Relaxed surfaces of CS2O3F2 (P3121)

Miller indices refer to the conventional cell with roughly a = 5.9 Å, c = 12.0 Å. A slab's termination, or an adsorbate's site, needn't be the most stable one. Unless it was free, the lattice is the bulk crystal's, which may come from another functional.

A (10-13) slab (12 C, 24 F, 36 O and 24 S atoms), relaxed in r2SCAN+D4:
96
Lattice="5.6917 0 0 2.8458 18.8667 0 0 0 25.9411" pbc="T T F"
F 2.289 4.499 6.255
S 1.755 6.96 6.857
O 2.128 12.594 6.911
C 2.025 5.369 7.187
S 6.294 15.669 7.293
S 6.509 12.694 7.503
O 3.498 0.051 7.92
O 1.509 7.681 8.145
F 4.426 8.781 8.094
F 3.981 14.74 8.227
O 4.695 5.981 8.284
F 4.128 16.89 8.311
F 2.003 4.866 8.371
C 4.817 15.76 8.364
O 7.156 15.743 8.73
O 5.761 2.792 8.832
O 3.293 2.402 8.997
O 6.454 12.815 8.95
S 2.979 0.698 9.109
C 4.728 8.481 9.344
S 5.08 6.608 9.546
O 3.362 11.004 9.479
S 4.704 2.614 9.766
F 5.668 9.283 9.808
F 5.48 0.039 9.9
S 5.945 15.684 9.937
S 3.427 12.275 10.191
C 4.511 0.838 10.285
O 3.649 6.743 10.48
S 3.241 8.371 10.542
O 5.931 17.02 10.531
O 4.483 3.528 10.846
F 1.584 4.658 11.128
O 3.512 15.227 11.166
F 7.062 11.059 11.388
O 1.439 1.874 11.523
O 4.442 12.084 11.534
F 4.259 0.703 11.574
C 2.109 12.132 11.569
O 3.753 8.915 11.809
F 7.055 13.204 11.766
C 1.767 4.426 12.407
O 6.342 7.132 12.358
O 3.232 17.452 12.366
S 3.049 15.766 12.451
S 1.811 2.539 12.773
F 2.79 5.112 12.879
S 3.462 11.961 12.901
S 6.307 8.432 13.04
F 5.635 15.28 13.062
S 4.657 17.853 13.168
S 5.895 4.626 13.49
C 4.613 15.966 13.534
O 6.078 2.94 13.575
O 3.496 13.261 13.584
O 6.599 11.477 14.132
F 4.21 7.189 14.175
F 4.259 0.823 14.368
O 1.596 8.309 14.408
C 4.955 8.261 14.372
O 4.285 18.518 14.418
F 4.216 9.334 14.554
O 6.358 5.165 14.775
F 4.43 15.734 14.813
O 7.329 16.864 15.096
O 3.085 3.372 15.41
S 6.087 12.022 15.399
O 6.495 13.649 15.461
C 4.511 0.688 15.656
S 6.273 8.117 15.75
F 5.48 1.486 16.041
S 3.099 4.708 16.004
F 2.822 11.11 16.133
S 7.55 17.778 16.175
S 2.234 13.784 16.395
O 6.208 9.388 16.462
C 1.882 11.911 16.597
S 2.979 0.828 16.832
O 6.139 17.99 16.944
O 3.608 7.577 16.991
O 2.915 17.601 17.109
O 4.31 4.649 17.212
F 1.282 3.502 17.63
C 1.971 4.632 17.577
F 4.849 15.526 17.57
F 1.135 5.652 17.715
O 7.541 14.412 17.657
F 7.272 11.611 17.847
O 4.355 12.711 17.797
O 3.498 1.475 18.021
S 3.664 7.698 18.438
S 3.448 4.723 18.648
C 4.871 15.023 18.755
O 4.974 7.798 19.03
S 4.601 13.432 19.084
F 5.135 15.893 19.686

A (10-13) slab (12 C, 24 F, 36 O and 24 S atoms), relaxed in r2SCAN+D4:
96
Lattice="5.6917 0 0 2.8458 18.8667 0 0 0 29.2134" pbc="T T F"
F 4.484 1.242 6.798
O 7.417 17.345 7.081
C 4.746 0.992 8.066
O 3.558 3.646 8.106
S 7.736 17.958 8.354
F 5.769 1.718 8.484
S 3.591 4.928 8.807
S 3.224 1.092 9.201
O 6.268 18.295 9.183
O 3.554 7.794 9.623
F 1.381 3.76 9.769
F 4.468 16.022 9.853
C 2.111 4.83 10.03
F 1.354 5.903 10.116
O 4.433 4.733 10.255
O 4.406 13.293 10.419
O 3.721 1.613 10.48
O 3.457 10.166 10.586
S 3.055 8.514 10.787
O 3.527 18.779 11.007
C 4.683 15.898 11.151
S 3.301 4.628 11.51
F 5.549 7.881 11.518
F 5.758 16.574 11.514
S 4.759 10.487 11.595
S 4.625 14.033 11.649
S 0.631 1.183 11.738
C 4.561 8.632 11.963
O 3.293 5.92 12.199
O 3.095 14.585 12.213
S 3.147 16.253 12.201
O 0.751 4.122 12.707
O 4.256 11.156 12.803
F 7.177 12.389 12.829
F 7.07 18.763 12.843
O 1.597 1.002 13.111
C 4.954 0.971 13.061
F 4.32 8.406 13.239
O 7.137 9.628 13.185
F 4.203 2.035 13.258
O 3.678 16.735 13.483
O 6.259 6.386 13.847
S 5.943 4.738 13.942
C 7.449 12.149 14.097
O 6.222 14.893 14.061
S 0.575 0.805 14.441
S 1.929 10.268 14.409
F 2.759 12.892 14.525
F 2.759 4.087 14.689
S 1.929 6.711 14.804
S 6.266 16.174 14.772
C 1.757 4.83 15.117
O 0.53 2.086 15.152
S 5.943 12.241 15.271
O 6.259 10.592 15.366
O 3.678 0.244 15.73
O 1.445 7.351 16.029
F 4.32 8.573 15.974
F 4.203 14.944 15.955
O 7.288 15.977 16.102
C 4.954 16.008 16.152
F 1.486 4.59 16.384
O 4.256 5.823 16.411
F 4.224 17.082 16.37
O 6.442 12.857 16.507
S 3.147 0.726 17.013
O 3.095 2.394 17.001
O 3.293 11.059 17.014
C 4.561 8.347 17.251
S 6.322 15.796 17.475
S 4.625 2.946 17.564
S 4.759 6.492 17.618
F 0.066 0.405 17.699
F 5.549 9.098 17.696
S 3.301 12.351 17.703
C 4.683 1.081 18.063
O 6.372 17.067 18.207
S 3.055 8.465 18.426
O 3.457 6.813 18.628
O 3.721 15.366 18.733
O 4.406 3.686 18.794
O 4.433 12.245 18.958
F 7.045 11.076 19.097
C 2.111 12.149 19.184
F 4.468 0.957 19.361
F 7.072 13.219 19.444
O 3.554 9.185 19.591
S 3.224 15.887 20.012
O 3.422 17.55 20.031
S 3.591 12.051 20.406
F 5.769 15.261 20.729
S 4.891 17.888 20.859
O 3.558 13.333 21.108
C 4.746 15.987 21.147
O 4.571 18.501 22.133
F 4.484 15.737 22.415

A (01-13) slab (12 C, 24 F, 36 O and 24 S atoms), relaxed in r2SCAN+D4:
96
Lattice="5.6917 0 0 -2.8458 18.8667 0 0 0 25.8785" pbc="T T F"
F 1.735 10.502 6.457
O 1.495 15.099 6.691
O 3.237 6.864 6.951
F 1.333 4.801 7.221
S 0.393 8.474 7.331
C 1.653 9.535 7.326
O -1.465 14.162 7.751
S 1.936 15.529 7.986
F 2.65 9.504 8.147
O 0.868 2.148 8.24
C 2.027 4.867 8.339
O 4.355 4.978 8.265
S 3.276 6.321 8.302
S 3.441 3.598 8.436
O 0.581 7.492 8.446
S -0.98 13.034 8.546
F 2.858 0.228 8.586
O 3.365 12.137 9.038
O 1.411 14.819 9.138
S 0.388 1.136 9.176
F 1.251 4.828 9.405
F -1.244 17.536 9.422
C -0.961 18.829 9.44
O 3.491 3.165 9.841
O 0.522 10.634 9.943
F 4.165 8.738 10.277
C -1.11 13.637 10.36
F -1.349 14.933 10.386
O 0.82 1.586 10.736
S 3.045 12.545 10.657
O 1.556 17.879 10.732
S 2.139 0.634 11.213
F -0.116 13.313 11.156
O 3.627 6.016 11.323
O 1.529 8.756 11.337
S 0.53 10.124 11.314
C -0.803 8.752 11.375
S 0.541 7.398 11.488
O 3.51 11.437 11.492
S 2.026 16.79 11.599
F -0.007 4.149 11.691
O 0.683 15.907 12.086
O -1.234 18.46 12.098
S 3.163 4.935 12.194
F 4.466 2.534 12.496
C 4.697 3.832 12.501
F 4.13 8.762 12.454
O 0.543 7.002 12.902
O 3.389 14.29 12.976
F 1.285 12.53 13.425
C 1.851 17.46 13.378
F 1.62 18.758 13.382
S 0.317 16.357 13.685
O 1.612 2.832 13.78
O 3.529 5.386 13.792
F 2.839 17.144 14.188
S 4.872 4.502 14.279
O 0.664 9.856 14.386
S 3.386 13.894 14.391
O -1.317 12.537 14.542
C 2.043 12.54 14.504
S 3.376 11.168 14.564
O 0.781 15.276 14.555
S 2.139 1.791 14.666
F 2.73 7.979 14.722
O 0.82 0.839 15.143
O 4.402 3.413 15.146
S 0.2 8.747 15.221
F 1.497 6.359 15.492
C 1.736 7.655 15.519
F 1.319 12.554 15.602
O 3.367 10.658 15.935
O 0.645 18.128 16.038
C 1.885 2.464 16.438
F 1.602 3.757 16.456
F -1.594 16.465 16.474
S 0.388 1.29 16.703
O 4.257 6.474 16.741
O 0.519 9.155 16.84
F 2.858 2.198 17.292
S 1.866 8.258 17.332
O 3.426 13.8 17.433
S 0.596 17.695 17.443
C -0.819 16.426 17.54
O 0.868 0.278 17.639
S 0.431 14.972 17.576
O 1.509 16.315 17.614
F -0.196 11.789 17.731
S 4.781 5.763 17.892
O 1.381 7.13 18.128
S 3.239 12.818 18.548
C -1.193 11.758 18.552
F -1.513 16.491 18.657
O 0.392 14.428 18.927
O 4.34 6.194 19.187
F -1.111 10.79 19.421

A (01-12) slab (9 C, 18 F, 27 O and 18 S atoms), relaxed in r2SCAN+D4 with the first 27 atoms held:
72
Lattice="5.6917 0 0 0 15.3125 0 0 0 24.9469" pbc="T T F"
F 1.325 12.156 10.515
O 4.352 6.08 10.572
O 3.4 10.293 10.603
O 0.647 8.614 11.096
S 4.839 4.862 11.226
S 1.993 7.647 11.423
O 3.493 3.895 11.553
O 0.554 2.216 12.045
F 4.171 0.353 12.134
O 1.507 6.428 12.077
F 5.649 10.933 12.575
O 3.631 12.86 12.563
C 4.66 5.196 13.1
F 4.41 9.215 13.086
S 0.557 14.139 13.073
O 1.552 0.185 13.21
C 4.91 0.185 13.21
S 3.142 4.038 13.199
S 3.142 11.644 13.221
S 0.557 1.543 13.348
F 4.41 6.467 13.334
C 4.66 10.486 13.321
F 5.649 4.749 13.845
O 3.631 2.822 13.858
F 4.171 0.016 14.287
O 1.507 9.254 14.343
O 0.554 13.466 14.375
O 4.347 4.296 6.106
O 1.355 2.964 6.862
S 1.892 1.733 7.441
S 4.833 4.338 7.454
O 0.589 0.702 7.773
O 4.268 3.389 8.396
F 1.366 12.522 8.362
O 3.428 14.45 8.405
F 2.812 7.747 8.786
O 0.82 9.709 8.793
C 1.752 2.006 9.331
F 1.548 6.054 9.276
S 3.417 10.996 9.311
S 0.236 0.85 9.419
O 4.412 12.329 9.444
C 1.817 7.321 9.542
S 0.312 8.51 9.452
C 2.081 12.345 9.451
F 1.5 3.273 9.597
S 3.411 13.707 9.658
F 2.749 1.553 10.061
O 0.709 14.947 10.086
O 3.49 11.777 14.882
S 2.045 8.066 15.013
S 4.83 10.803 15.199
O 0.739 7.033 15.305
O 4.341 9.571 15.827
O 3.456 5.363 15.869
F 1.24 3.619 15.957
F 2.691 14.128 16.304
O 0.607 0.84 16.379
S 3.281 1.959 16.758
S 0.307 7.18 16.924
C 1.796 8.393 16.882
C 2.013 3.379 16.997
O 4.343 3.283 17.055
F 1.506 9.659 17.141
C 1.686 13.938 17.091
S 3.412 4.658 17.159
S 0.42 14.973 17.28
O 0.799 6.013 17.65
F 2.771 7.975 17.667
F 1.762 12.817 17.757
O 3.247 1.17 17.982
F 1.317 3.216 18.104

A (02-21) slab (15 C, 30 F, 45 O and 30 S atoms), relaxed in r2SCAN+D4:
120
Lattice="5.6917 0 0 -2.8458 23.9467 0 0 0 24.9854" pbc="T T F"
O 3.785 5.343 6.631
F 4.382 9.202 6.716
F 1.534 15.752 6.917
S 2.866 23.558 7.001
S 0.846 7.568 7.06
O -2.403 22.145 7.17
O 3.859 2.959 7.266
F 2.803 17.473 7.286
C 1.223 0.623 7.497
F 1.085 1.925 7.488
S 4.349 4.3 7.451
C -0.615 8.626 7.678
O 0.581 11.061 7.736
O 1.71 8.781 7.801
C 1.829 16.722 7.767
F 2.373 0.238 7.945
O 0.83 6.377 7.911
O 3.537 12.732 7.901
S -0.813 13.754 8.082
O -1.309 15.132 8.118
S 0.335 17.787 8.34
O 0.817 19.163 8.311
F 4.296 7.941 8.491
S 0.583 9.85 8.544
S -2.277 20.095 9.288
F 1.306 21.885 9.257
F 1.659 4.18 9.445
O 3.664 10.689 9.429
S 3.187 12.077 9.417
O 1.579 14.699 9.537
S 2.088 16.074 9.549
F 2.923 5.91 9.82
O 0.762 17.086 9.813
C -0.985 13.137 9.887
O 3.412 18.867 10.099
O -1.301 21.21 10.091
C 2.054 21.191 10.082
O -2.295 23.548 10.227
C 1.912 5.185 10.266
F 0.002 12.392 10.34
O 3.453 1.29 10.402
S 4.822 2.245 10.58
O 4.382 3.647 10.624
S 0.409 6.276 10.717
O 0.907 7.655 10.718
F -1.238 14.142 10.7
F 1.318 20.481 10.918
S -2.307 22.269 10.939
F 1.43 10.333 11.625
S 3.507 8.541 11.731
F -1.28 16.697 11.789
S 3.097 0.608 11.925
O 0.71 23.167 11.899
O 1.555 3.224 12.085
S 2.07 4.594 12.078
F -0.073 18.47 12.148
O 0.737 5.627 12.234
C 4.645 1.634 12.386
O 3.505 12.014 12.425
C 2.169 9.673 12.493
O 4.503 9.673 12.493
O 3.505 7.332 12.56
C -1.046 17.712 12.599
F -0.073 0.877 12.838
O 0.737 13.719 12.751
S 2.07 14.752 12.907
O 1.555 16.122 12.901
S 3.097 18.738 13.06
O -2.136 20.126 13.086
F 4.412 2.649 13.197
S 3.507 10.806 13.254
F 1.43 9.014 13.36
S 0.539 21.024 14.046
F -1.528 22.812 14.067
F 4.454 5.204 14.285
O 0.907 11.692 14.268
S 0.409 13.07 14.269
O -1.31 15.7 14.361
S -0.87 17.102 14.405
F 0.002 6.954 14.646
O 3.453 18.056 14.584
C 1.912 14.161 14.719
O 0.551 19.746 14.758
O 3.412 0.479 14.886
C -0.791 22.103 14.903
O 1.545 22.084 14.894
C 4.707 6.21 15.099
O 0.762 2.26 15.173
F 2.923 13.436 15.165
S 2.088 3.272 15.437
O 1.579 4.647 15.448
F 1.659 15.166 15.54
S 3.187 7.269 15.569
O 3.664 8.657 15.557
F -1.54 21.409 15.728
S 0.568 23.198 15.697
S 0.583 9.497 16.442
F 4.296 11.406 16.494
S 0.335 1.559 16.646
O 0.817 0.183 16.674
O 4.383 4.214 16.867
S 4.879 5.592 16.904
F 2.373 19.108 17.04
O 3.537 6.615 17.085
O 0.83 12.969 17.074
C 1.829 2.624 17.219
O 0.581 8.285 17.25
O 1.71 10.565 17.185
C -0.615 10.72 17.307
S -1.343 15.046 17.535
F 1.085 17.421 17.497
C 1.223 18.723 17.489
F 2.803 1.873 17.699
O -1.833 16.388 17.72
O 0.442 21.149 17.816
S 0.846 11.779 17.925
S 0.02 19.735 17.984
F 1.534 3.595 18.068
F 4.382 10.144 18.27
O 3.785 14.004 18.354

A (01-11) slab (9 C, 18 F, 27 O and 18 S atoms), relaxed in r2SCAN+D4:
72
Lattice="5.6917 0 0 -2.8458 12.7116 0 0 0 26.6518" pbc="T T F"
F 4.361 3.18 6.747
F -0.058 4.938 6.772
C 4.66 4.294 7.391
O 3.665 6.799 7.434
S 3.176 5.458 7.749
F -1.476 9.63 7.793
O 1.487 2.825 8.037
O 0.629 0.432 8.266
S 1.97 1.457 8.263
S 0.581 7.912 8.251
O 0.543 11.482 8.438
C -0.774 9.136 8.791
O 1.558 9.17 8.757
S -0.768 4.009 9.265
O 3.609 5.08 9.324
O 0.604 6.864 9.279
S 0.544 10.388 9.402
O 4.389 2.672 9.529
F -1.544 8.632 9.734
S 0.256 0.082 9.884
C 1.785 1.201 10.15
O -2.12 11.435 10.166
F 2.763 0.554 10.745
F 1.537 2.349 10.751
F 1.575 5.069 11.336
F 2.801 6.87 11.371
C 1.816 6.211 11.946
O 0.769 8.695 11.945
S 0.289 7.334 12.203
F 1.305 11.51 12.352
O 4.369 4.733 12.56
O 0.534 0.597 12.821
O 3.487 2.363 12.836
S 4.843 3.37 12.818
S 3.384 9.768 12.788
O -1.312 11.023 13.326
C 2.045 11.023 13.326
S 1.997 5.964 13.833
O 0.642 6.971 13.816
O 3.38 8.737 13.83
S -2.308 12.277 13.863
O 1.523 4.601 14.092
F 1.305 10.536 14.3
S 3.135 2.001 14.449
O 3.614 0.639 14.706
C 4.662 3.123 14.706
F -0.045 2.464 15.281
F 4.421 4.265 15.316
F -1.309 6.985 15.901
F -0.083 8.78 15.906
C -1.061 8.133 16.501
O -2.12 10.611 16.486
S 3.102 9.252 16.767
F 1.301 0.702 16.917
O 1.543 6.663 17.123
O 0.763 4.254 17.328
S 0.544 11.658 17.25
O 3.449 2.47 17.373
S 2.078 5.325 17.387
C 2.072 0.198 17.861
O 4.404 0.164 17.895
O 0.543 10.564 18.214
S 3.427 1.422 18.401
S -0.876 7.877 18.389
O 3.475 8.902 18.385
O -1.359 6.509 18.615
S 0.33 3.876 18.903
F -1.476 12.415 18.858
O 0.819 2.535 19.218
C 1.814 5.04 19.261
F 2.788 4.396 19.88
F 1.515 6.155 19.905

A (10-11) slab (9 C, 18 F, 27 O and 18 S atoms), relaxed in r2SCAN+D4:
72
Lattice="5.6917 0 0 2.8458 12.7116 0 0 0 26.6795" pbc="T T F"
O 3.52 12.199 6.761
O 3.581 9.648 6.992
S 1.968 0.244 7.526
F 4.392 2.525 7.635
O 3.43 5.201 7.63
S 3.494 6.661 7.626
S 3.102 10.826 7.702
O 1.464 1.383 8.298
F 7.026 8.2 8.386
F 5.606 10.587 8.621
C 4.62 11.46 8.687
C 2.076 7.192 8.801
C 4.67 2.891 8.87
F 5.669 3.752 8.896
O 4.404 7.18 8.944
F 7.02 6.149 9.109
O 4.362 0.233 9.264
S 3.176 3.512 9.898
F 4.387 11.838 9.927
S 4.871 1.377 10.026
S 3.33 7.7 10.149
O 3.344 9.165 10.138
O 3.679 4.642 10.686
O 3.539 2.109 10.762
O 6.464 7.828 11.445
O 6.321 10.366 11.368
O 6.27 3.324 12.063
S 6.273 4.79 12.068
S 7.674 11.097 12.072
F 1.56 0.63 12.219
S 5.98 8.963 12.239
O 7.19 12.233 12.863
F 4.194 6.323 12.999
F 2.798 8.711 13.165
C 7.501 9.578 13.222
O 1.576 5.289 13.34
C 4.934 5.289 13.34
C 1.809 1 13.457
F 2.798 1.867 13.514
F 4.194 4.254 13.681
O 4.344 11.056 13.817
S 5.98 1.614 14.441
F 7.252 9.948 14.461
S 6.273 5.788 14.611
O 6.27 7.253 14.617
S 4.828 12.192 14.608
O 0.772 2.75 15.235
O 0.63 0.211 15.312
O 3.539 8.469 15.917
O 3.679 5.935 15.994
O 3.344 1.413 16.542
S 3.33 2.878 16.531
S 4.871 9.2 16.654
S 3.176 7.066 16.781
F 7.233 11.451 16.753
O 4.362 10.345 17.416
F 1.328 4.428 17.57
O 4.404 3.398 17.736
F 5.669 6.826 17.783
C 4.67 7.686 17.81
C 2.076 3.386 17.879
C 7.466 11.829 17.993
F 8.451 12.702 18.058
F 1.334 2.378 18.294
O 7.156 9.195 18.382
O 3.43 5.377 19.05
F 4.392 8.053 19.044
S 5.948 12.463 18.977
S 3.494 3.917 19.054
S 7.659 10.334 19.154
O 3.581 0.93 19.687
O 6.366 11.09 19.918

A (10-10) slab (9 C, 18 F, 27 O and 18 S atoms), relaxed in r2SCAN+D4 with the first 30 atoms held:
72
Lattice="5.6917 0 0 0 11.717 0 0 0 28.5772" pbc="T T F"
O 0.554 10.116 11.356
F 1.564 3.084 11.729
F 4.171 6.989 11.655
S 0.557 8.762 11.919
O 3.493 0 12.06
S 4.839 0.95 12.432
F 2.803 4.728 12.444
O 4.352 2.304 12.716
C 1.814 3.906 12.727
O 3.631 9.413 13.133
S 0.296 4.856 13.397
S 3.142 10.767 13.412
O 0.785 6.21 13.676
C 4.66 0 14.081
O 1.507 1.601 14.092
S 1.993 2.955 14.376
F 5.649 10.895 14.364
O 0.647 3.906 14.748
S 3.403 6.861 14.889
F 4.41 0.822 15.079
F 1.325 8.633 15.153
O 3.4 5.507 15.452
C 2.064 7.811 15.869
O 4.398 7.811 15.869
O 3.4 10.116 16.285
F 1.325 6.989 16.584
F 4.41 3.084 16.658
S 3.403 8.762 16.848
O 0.647 0 16.989
F 5.649 4.728 17.374
F 4.343 3.119 6.758
O 0.644 11.659 7.104
S 1.938 0.919 7.509
F 5.628 4.723 7.461
O 1.448 2.273 7.797
C 4.651 3.895 7.784
O 0.718 9.377 8.272
S 0.242 10.731 8.507
S 3.171 4.833 8.566
O 3.669 6.183 8.816
O 4.382 1.563 9.117
C 1.771 11.695 9.154
S 4.91 2.899 9.399
F 2.762 10.867 9.41
O 3.585 3.853 9.863
S 0.567 6.86 9.962
F 1.552 0.8 10.16
F 4.169 8.627 10.219
O 0.568 5.505 10.527
O 1.555 7.808 10.95
C 4.91 7.81 10.936
S 1.994 0.949 17.369
O 1.505 2.305 17.639
C 4.663 3.902 17.66
O 0.795 9.414 18.047
S 3.134 4.831 18.334
S 0.294 10.763 18.333
O 3.606 6.192 18.62
C 1.801 0.006 19.027
O 4.343 1.581 18.964
S 4.832 2.921 19.295
F 2.794 10.911 19.333
O 3.482 3.874 19.682
S 0.51 6.832 19.674
F 1.54 0.829 20.023
F 4.131 8.598 20.086
O 0.547 5.473 20.197
O 1.562 7.76 20.675
C 4.925 7.777 20.745
O 0.55 10.088 21.082
F 4.238 6.967 21.531
S 0.616 8.737 21.635

A (11-22) slab (15 C, 30 F, 45 O and 30 S atoms), relaxed in r2SCAN+D4 with the first 46 atoms held:
120
Lattice="9.8582 0 0 0 13.0262 0 0 0 27.0753" pbc="T T F"
O 7.122 0.486 11.094
S 0.979 1.171 11.173
F 4.214 0.952 11.92
C 6.717 6.234 11.865
S 8.879 2.881 12.003
F 5.719 7.082 12
O 1.777 7.808 12.289
F 8.353 11.297 12.261
F 6.434 5.062 12.396
S 8.366 7.01 12.442
O 0 1.591 12.483
O 2.736 3.367 12.493
O 1.12 10.257 12.522
F 5.644 2.43 12.638
O 9.442 4.1 12.592
S 2.457 4.798 12.645
O 8.082 8.441 12.596
S 2.472 11.265 12.622
C 4.929 1.368 12.944
F 4.139 9.117 12.988
O 5.346 11.738 13.138
S 1.493 8.814 13.318
O 3.809 5.5 13.375
C 3.142 9.747 13.572
O 2.193 12.269 13.654
S 5.909 12.954 13.733
C 1.788 4.99 14.425
F 9.143 12.734 14.479
S 3.95 1.638 14.563
F 0.79 5.839 14.56
O 6.706 6.565 14.848
F 3.424 10.054 14.821
O 4.929 0.348 15.043
F 1.505 3.819 14.956
S 3.437 5.767 15.001
O 7.665 2.123 15.053
O 6.049 9.013 15.082
F 0.715 1.187 15.198
O 4.513 2.857 15.152
S 7.386 3.555 15.205
O 3.153 7.197 15.156
S 7.401 10.021 15.182
C 0 0.124 15.504
F 9.069 7.873 15.548
O 0.416 10.494 15.698
S 6.422 7.57 15.877
F 4.256 3.414 6.788
O 1.768 10.236 7.246
O 2.921 5.855 7.409
O 1.1 12.71 7.39
S 2.426 0.705 7.543
F 5.738 4.844 7.48
S 2.669 7.293 7.517
C 4.954 3.837 7.825
F 4.102 11.603 7.847
O 5.288 1.176 8.093
S 1.473 11.262 8.237
O 3.958 8.022 8.309
C 3.118 12.218 8.466
O 2.146 1.693 8.588
S 5.842 2.382 8.705
F 9.136 2.195 9.348
C 1.882 7.496 9.254
F 0.855 8.32 9.327
S 3.93 4.2 9.4
F 3.43 12.517 9.711
F 1.573 6.318 9.765
O 6.594 9.017 9.844
O 4.828 2.871 9.949
S 3.494 8.273 9.927
O 6.053 11.509 9.925
O 7.649 4.584 9.97
O 4.536 5.391 10.002
F 0.702 3.675 10.055
S 7.387 6.021 10.089
O 3.195 9.698 10.077
S 7.395 12.497 10.067
C 9.853 2.61 10.375
F 9.013 10.33 10.419
O 0.416 12.975 10.592
O 8.741 6.733 10.814
S 6.365 10.08 10.816
C 8.04 10.984 11.022
O 8.762 4.265 15.886
C 8.071 8.504 16.137
O 7.12 11.034 16.204
S 0.975 11.707 16.301
C 6.775 3.768 17.003
F 4.21 11.524 17.002
S 8.884 0.409 17.123
F 5.772 4.61 17.159
O 1.79 5.359 17.417
F 8.355 8.809 17.385
S 8.438 4.576 17.504
O 2.657 0.889 17.583
F 6.516 2.613 17.588
O 1.183 7.815 17.644
O 9.839 12.131 17.612
O 9.464 1.631 17.689
O 8.127 5.996 17.66
S 2.589 8.787 17.691
S 2.342 2.308 17.756
F 5.602 12.998 17.8
C 4.883 11.922 18.06
F 4.208 6.614 18.226
O 5.333 9.279 18.253
S 1.523 6.384 18.434
O 3.706 3.032 18.466
O 2.311 9.854 18.644
C 3.185 7.28 18.728
S 5.875 10.503 18.848
C 1.713 2.481 19.559
F 0.695 3.307 19.727
S 3.867 12.176 19.67
F 3.405 7.615 19.983
F 1.456 1.314 20.121
S 3.357 3.324 20.084
O 4.36 0.402 20.229
O 3 4.731 20.249
O 4.942 10.933 20.176

A (11-21) slab (12 C, 24 F, 36 O and 24 S atoms), relaxed in r2SCAN+D4 with the first 39 atoms held:
96
Lattice="9.8582 0 0 4.9291 12.0576 0 0 0 25.6722" pbc="T T F"
S 12.33 10.896 10.936
O 10.979 9.89 11.052
F 5.719 6.677 11.216
C 6.717 5.819 11.264
O 11.635 7.448 11.344
O 5.346 11.468 11.34
O 8.082 8.131 11.51
O 7.122 0.039 11.731
S 0.979 0.725 11.662
S 8.366 6.701 11.663
F 4.139 8.875 11.75
F 6.434 4.787 12.032
S 8.879 2.572 12.111
S 11.351 8.649 12.136
C 13 9.615 12.186
S 2.457 4.582 12.331
F 4.214 0.669 12.439
O 9.442 3.889 12.428
O 2.736 3.151 12.487
F 5.644 2.266 12.827
O 9.858 1.414 12.854
O 3.809 5.423 12.896
F 13.282 10.18 13.341
C 4.929 1.293 13.351
S 7.401 10.225 13.701
O 6.049 9.218 13.818
C 11.646 5.148 14.03
F 10.648 6.005 13.981
O 6.706 6.776 14.109
O 10.275 10.796 14.105
O 3.153 7.459 14.275
S 5.909 0.054 14.428
S 3.437 6.029 14.428
F 9.069 8.203 14.515
O 7.122 11.425 14.496
F 11.363 4.115 14.797
S 3.95 1.901 14.876
S 6.422 7.977 14.901
C 8.071 8.943 14.952
S 2.698 5.913 6.831
F 4.248 1.973 6.902
O 2.925 4.48 7.025
F 5.733 3.513 7.282
O 3.987 6.789 7.41
C 4.95 2.597 7.829
S 7.351 11.577 8.218
F 10.798 7.381 8.31
O 5.999 10.587 8.287
C 11.777 6.51 8.464
O 5.281 0.049 8.641
O 6.538 8.121 8.695
O 13.172 8.787 8.862
F 8.97 9.503 8.937
O 2.181 0.708 9.042
S 5.849 1.353 8.979
S 3.558 7.356 8.986
F 11.398 5.494 9.215
S 3.94 3.276 9.306
S 6.329 9.36 9.439
C 8.015 10.266 9.427
O 4.54 4.57 9.64
S 7.386 5.234 9.574
F 9.144 1.342 9.659
O 7.654 3.806 9.763
F 10.564 2.94 10.044
O 4.859 2.1 10.109
O 8.737 6.091 10.125
C 9.857 1.965 10.578
F 8.362 10.807 10.578
S 7.271 3.859 15.081
F 9.145 0.017 15.161
O 7.565 2.433 15.24
O 4.521 3.216 15.182
O 4.919 0.735 15.625
F 0.679 1.622 15.639
O 8.66 4.702 15.57
C 9.814 0.628 16.115
F 8.35 9.503 16.11
S 12.465 9.584 16.384
O 11.043 8.622 16.509
C 6.69 4.456 16.804
F 5.701 5.331 16.791
O 11.679 6.158 16.795
O 5.313 10.14 16.865
O 8.083 6.758 16.967
S 8.378 5.331 17.097
O 12.166 10.815 17.102
S 5.866 11.459 17.188
F 4.197 7.558 17.398
S 8.793 1.218 17.632
F 6.41 3.459 17.623
S 11.365 7.371 17.551
C 13.019 8.314 17.712
O 9.288 2.557 17.919
O 9.867 0.106 18.393
F 13.197 8.884 18.893
